Relaxed structures: RbTl2F7

Films of RbTl2F7 with (100) faces were cut to different thicknesses. Each has the bulk's composition, and bare surfaces. Indices refer to the conventional cell of the ordered crystal (Cmmm). The in-plane lattice was held at the bulk's, and all atoms relaxed.

RbTl2F7 (Cmmm), relaxed in PBEsol (VASP):
{"group": "Cmmm", "cell": {"a": 6.876, "b": 11.281, "c": 4.344}, "sites": [["F", "2c", 0, 0.5, 0.5], ["F", "4i", 0, 0.2847, 0], ["F", "8q", 0.1888, 0.1413, 0.5], ["Rb", "2a", 0, 0, 0], ["Tl", "4j", 0, 0.3059, 0.5]]}

RbTl2F7 (Cmmm), relaxed in r2SCAN (VASP):
{"group": "Cmmm", "cell": {"a": 6.886, "b": 11.271, "c": 4.344}, "sites": [["F", "2c", 0, 0.5, 0.5], ["F", "4i", 0, 0.2859, 0], ["F", "8q", 0.1891, 0.1417, 0.5], ["Rb", "2a", 0, 0, 0], ["Tl", "4j", 0, 0.306, 0.5]]}

The (100) surface of RbTl2F7 (Cmmm), 3.4 Å film, relaxed in HSE06 (VASP):
10
Lattice="11.3648 0 0 0 4.344 0 0 0 15.5965" pbc="T T F"
F 3.648 2.172 6.368
F 7.717 2.172 6.368
F 1.873 0 7.798
Rb 5.682 0 7.798
F 9.492 0 7.798
F 0 2.172 7.798
Tl 2.166 2.172 7.798
Tl 9.198 2.172 7.798
F 3.648 2.172 9.228
F 7.717 2.172 9.228

The (100) surface of RbTl2F7 (Cmmm), 3.4 Å film, relaxed in PBEsol (VASP):
10
Lattice="11.2811 0 0 0 4.3444 0 0 0 15.5965" pbc="T T F"
F 3.687 2.172 6.378
F 7.594 2.172 6.378
F 1.862 0 7.798
Rb 5.641 0 7.798
F 9.419 0 7.798
F 0 2.172 7.798
Tl 2.174 2.172 7.798
Tl 9.107 2.172 7.798
F 3.687 2.172 9.219
F 7.594 2.172 9.219

The (100) surface of RbTl2F7 (Cmmm), 3.4 Å film, relaxed in r2SCAN (VASP):
10
Lattice="11.2703 0 0 0 4.3442 0 0 0 15.5965" pbc="T T F"
F 3.69 2.172 6.381
F 7.58 2.172 6.381
F 1.871 0 7.798
Rb 5.635 0 7.798
F 9.399 0 7.798
F 0 2.172 7.798
Tl 2.177 2.172 7.798
Tl 9.093 2.172 7.798
F 3.69 2.172 9.216
F 7.58 2.172 9.216

The (100) surface of RbTl2F7 (Cmmm), 6.9 Å film, relaxed in HSE06 (VASP):
20
Lattice="11.3648 0 0 0 4.344 0 0 0 19.0345" pbc="T T F"
F 3.587 2.172 6.412
F 7.778 2.172 6.412
Rb 5.682 0 7.284
F 0 2.172 7.288
F 2.123 0 7.881
F 9.242 0 7.881
Tl 2.125 2.172 7.857
Tl 9.24 2.172 7.857
F 4.13 2.172 9.116
F 7.235 2.172 9.116
F 1.552 2.172 9.919
F 9.813 2.172 9.919
F 3.559 0 11.153
F 7.806 0 11.153
Tl 3.557 2.172 11.177
Tl 7.807 2.172 11.177
F 5.682 2.172 11.747
Rb 0 0 11.75
F 2.095 2.172 12.623
F 9.269 2.172 12.623

The (100) surface of RbTl2F7 (Cmmm), 6.9 Å film, relaxed in PBEsol (VASP):
20
Lattice="11.2811 0 0 0 4.3444 0 0 0 19.0345" pbc="T T F"
F 3.614 2.172 6.42
F 7.668 2.172 6.42
F 0 2.172 7.263
Rb 5.641 0 7.353
F 2.165 0 7.899
F 9.116 0 7.899
Tl 2.128 2.172 7.862
Tl 9.153 2.172 7.862
F 4.134 2.172 9.11
F 7.147 2.172 9.11
F 1.507 2.172 9.924
F 9.774 2.172 9.924
F 3.475 0 11.135
F 7.806 0 11.135
Tl 3.512 2.172 11.173
Tl 7.769 2.172 11.173
Rb 0 0 11.682
F 5.641 2.172 11.772
F 2.027 2.172 12.614
F 9.254 2.172 12.614

The (100) surface of RbTl2F7 (Cmmm), 6.9 Å film, relaxed in r2SCAN (VASP):
20
Lattice="11.2703 0 0 0 4.3442 0 0 0 19.0345" pbc="T T F"
F 3.606 2.172 6.415
F 7.664 2.172 6.415
F 0 2.172 7.279
Rb 5.635 0 7.396
F 2.167 0 7.939
F 9.104 0 7.939
Tl 2.13 2.172 7.861
Tl 9.14 2.172 7.861
F 4.13 2.172 9.111
F 7.14 2.172 9.111
F 1.505 2.172 9.924
F 9.765 2.172 9.924
F 3.468 0 11.096
F 7.802 0 11.096
Tl 3.505 2.172 11.174
Tl 7.765 2.172 11.174
Rb 0 0 11.638
F 5.635 2.172 11.756
F 2.029 2.172 12.619
F 9.241 2.172 12.619

The (100) surface of RbTl2F7 (Cmmm), 10.3 Å film, relaxed in HSE06 (VASP):
30
Lattice="11.3648 0 0 0 4.344 0 0 0 22.4725" pbc="T T F"
F 3.598 2.172 6.397
F 7.767 2.172 6.397
Rb 5.682 0 7.306
F 0 2.172 7.311
Tl 2.132 2.172 7.845
Tl 9.233 2.172 7.845
F 2.047 0 7.884
F 9.318 0 7.884
F 4.029 2.172 9.117
F 7.336 2.172 9.117
F 1.558 2.172 9.931
F 9.807 2.172 9.931
Rb 0 0 11.236
F 3.216 0 11.236
F 8.149 0 11.236
Tl 3.498 2.172 11.236
F 5.682 2.172 11.236
Tl 7.867 2.172 11.236
F 1.558 2.172 12.542
F 9.807 2.172 12.542
F 4.029 2.172 13.355
F 7.336 2.172 13.355
F 2.047 0 14.589
F 9.318 0 14.589
Tl 2.132 2.172 14.628
Tl 9.233 2.172 14.628
Rb 5.682 0 15.167
F 0 2.172 15.162
F 3.598 2.172 16.076
F 7.767 2.172 16.076

The (100) surface of RbTl2F7 (Cmmm), 10.3 Å film, relaxed in PBEsol (VASP):
30
Lattice="11.2811 0 0 0 4.3444 0 0 0 22.4725" pbc="T T F"
F 3.631 2.172 6.419
F 7.65 2.172 6.419
F 0 2.172 7.263
Rb 5.641 0 7.366
Tl 2.124 2.172 7.847
Tl 9.157 2.172 7.847
F 2.04 0 7.895
F 9.241 0 7.895
F 4.022 2.172 9.116
F 7.259 2.172 9.116
F 1.508 2.172 9.939
F 9.773 2.172 9.939
Rb 0 0 11.236
F 3.115 0 11.236
F 8.166 0 11.236
Tl 3.447 2.172 11.236
F 5.641 2.172 11.236
Tl 7.834 2.172 11.236
F 1.508 2.172 12.534
F 9.773 2.172 12.534
F 4.022 2.172 13.356
F 7.259 2.172 13.356
F 2.04 0 14.577
F 9.241 0 14.577
Tl 2.124 2.172 14.625
Tl 9.157 2.172 14.625
Rb 5.641 0 15.107
F 0 2.172 15.21
F 3.631 2.172 16.054
F 7.65 2.172 16.054

The (100) surface of RbTl2F7 (Cmmm), 10.3 Å film, relaxed in r2SCAN (VASP):
30
Lattice="11.2703 0 0 0 4.3442 0 0 0 22.4725" pbc="T T F"
F 3.62 2.172 6.409
F 7.651 2.172 6.409
F 0 2.172 7.284
Rb 5.635 0 7.423
Tl 2.128 2.172 7.845
Tl 9.142 2.172 7.845
F 2.053 0 7.94
F 9.217 0 7.94
F 4.026 2.172 9.114
F 7.244 2.172 9.114
F 1.516 2.172 9.937
F 9.754 2.172 9.937
Rb 0 0 11.236
F 3.135 0 11.236
F 8.135 0 11.236
Tl 3.445 2.172 11.236
F 5.635 2.172 11.236
Tl 7.825 2.172 11.236
F 1.516 2.172 12.535
F 9.754 2.172 12.535
F 4.026 2.172 13.359
F 7.244 2.172 13.359
F 2.053 0 14.532
F 9.217 0 14.532
Tl 2.128 2.172 14.627
Tl 9.142 2.172 14.627
Rb 5.635 0 15.049
F 0 2.172 15.188
F 3.62 2.172 16.063
F 7.651 2.172 16.063

The (100) surface of RbTl2F7 (Cmmm), 13.8 Å film, relaxed in HSE06 (VASP):
40
Lattice="11.3648 0 0 0 4.344 0 0 0 25.9105" pbc="T T F"
F 3.607 2.172 6.4
F 7.757 2.172 6.4
Rb 5.682 0 7.307
F 0 2.172 7.274
Tl 2.128 2.172 7.833
Tl 9.236 2.172 7.833
F 2.065 0 7.875
F 9.3 0 7.875
F 4.036 2.172 9.125
F 7.329 2.172 9.125
F 1.54 2.172 9.904
F 9.825 2.172 9.904
F 3.284 0 11.245
F 8.081 0 11.245
Tl 3.494 2.172 11.23
Tl 7.87 2.172 11.23
Rb 0 0 11.286
F 5.682 2.172 11.302
F 1.659 2.172 12.509
F 9.706 2.172 12.509
F 4.024 2.172 13.401
F 7.341 2.172 13.401
Rb 5.682 0 14.625
F 0 2.172 14.608
F 2.398 0 14.666
F 8.967 0 14.666
Tl 2.188 2.172 14.68
Tl 9.177 2.172 14.68
F 4.142 2.172 16.007
F 7.223 2.172 16.007
F 1.646 2.172 16.785
F 9.718 2.172 16.785
F 3.618 0 18.035
F 7.747 0 18.035
Tl 3.554 2.172 18.078
Tl 7.811 2.172 18.078
Rb 0 0 18.603
F 5.682 2.172 18.637
F 2.075 2.172 19.51
F 9.29 2.172 19.51

The (100) surface of RbTl2F7 (Cmmm), 13.8 Å film, relaxed in PBEsol (VASP):
40
Lattice="11.2811 0 0 0 4.3444 0 0 0 25.9105" pbc="T T F"
F 3.639 2.172 6.419
F 7.642 2.172 6.419
F 0 2.172 7.249
Rb 5.641 0 7.34
Tl 2.126 2.172 7.841
Tl 9.155 2.172 7.841
F 2.067 0 7.872
F 9.214 0 7.872
F 4.033 2.172 9.121
F 7.249 2.172 9.121
F 1.497 2.172 9.92
F 9.784 2.172 9.92
F 3.168 0 11.236
F 8.113 0 11.236
Tl 3.448 2.172 11.229
Tl 7.833 2.172 11.229
Rb 0 0 11.285
F 5.641 2.172 11.293
F 1.61 2.172 12.517
F 9.671 2.172 12.517
F 4.03 2.172 13.393
F 7.251 2.172 13.393
Rb 5.641 0 14.625
F 0 2.172 14.617
F 2.472 0 14.674
F 8.809 0 14.674
Tl 2.192 2.172 14.682
Tl 9.089 2.172 14.682
F 4.144 2.172 15.991
F 7.137 2.172 15.991
F 1.608 2.172 16.79
F 9.673 2.172 16.79
F 3.573 0 18.038
F 7.708 0 18.038
Tl 3.515 2.172 18.07
Tl 7.766 2.172 18.07
Rb 0 0 18.57
F 5.641 2.172 18.661
F 2.002 2.172 19.491
F 9.279 2.172 19.491

The (100) surface of RbTl2F7 (Cmmm), 13.8 Å film, relaxed in r2SCAN (VASP):
40
Lattice="11.2703 0 0 0 4.3442 0 0 0 25.9105" pbc="T T F"
F 3.624 2.172 6.408
F 7.647 2.172 6.408
F 0 2.172 7.267
Rb 5.635 0 7.404
Tl 2.128 2.172 7.839
Tl 9.143 2.172 7.839
F 2.074 0 7.926
F 9.197 0 7.926
F 4.035 2.172 9.117
F 7.235 2.172 9.117
F 1.505 2.172 9.919
F 9.765 2.172 9.919
F 3.186 0 11.237
F 8.084 0 11.237
Tl 3.446 2.172 11.228
Tl 7.824 2.172 11.228
Rb 0 0 11.279
F 5.635 2.172 11.289
F 1.612 2.172 12.519
F 9.658 2.172 12.519
F 4.023 2.172 13.392
F 7.247 2.172 13.392
Rb 5.635 0 14.632
F 0 2.172 14.621
F 2.449 0 14.674
F 8.821 0 14.674
Tl 2.189 2.172 14.683
Tl 9.082 2.172 14.683
F 4.13 2.172 15.991
F 7.14 2.172 15.991
F 1.6 2.172 16.794
F 9.67 2.172 16.794
F 3.562 0 17.984
F 7.709 0 17.984
Tl 3.507 2.172 18.071
Tl 7.763 2.172 18.071
Rb 0 0 18.507
F 5.635 2.172 18.644
F 2.011 2.172 19.502
F 9.259 2.172 19.502
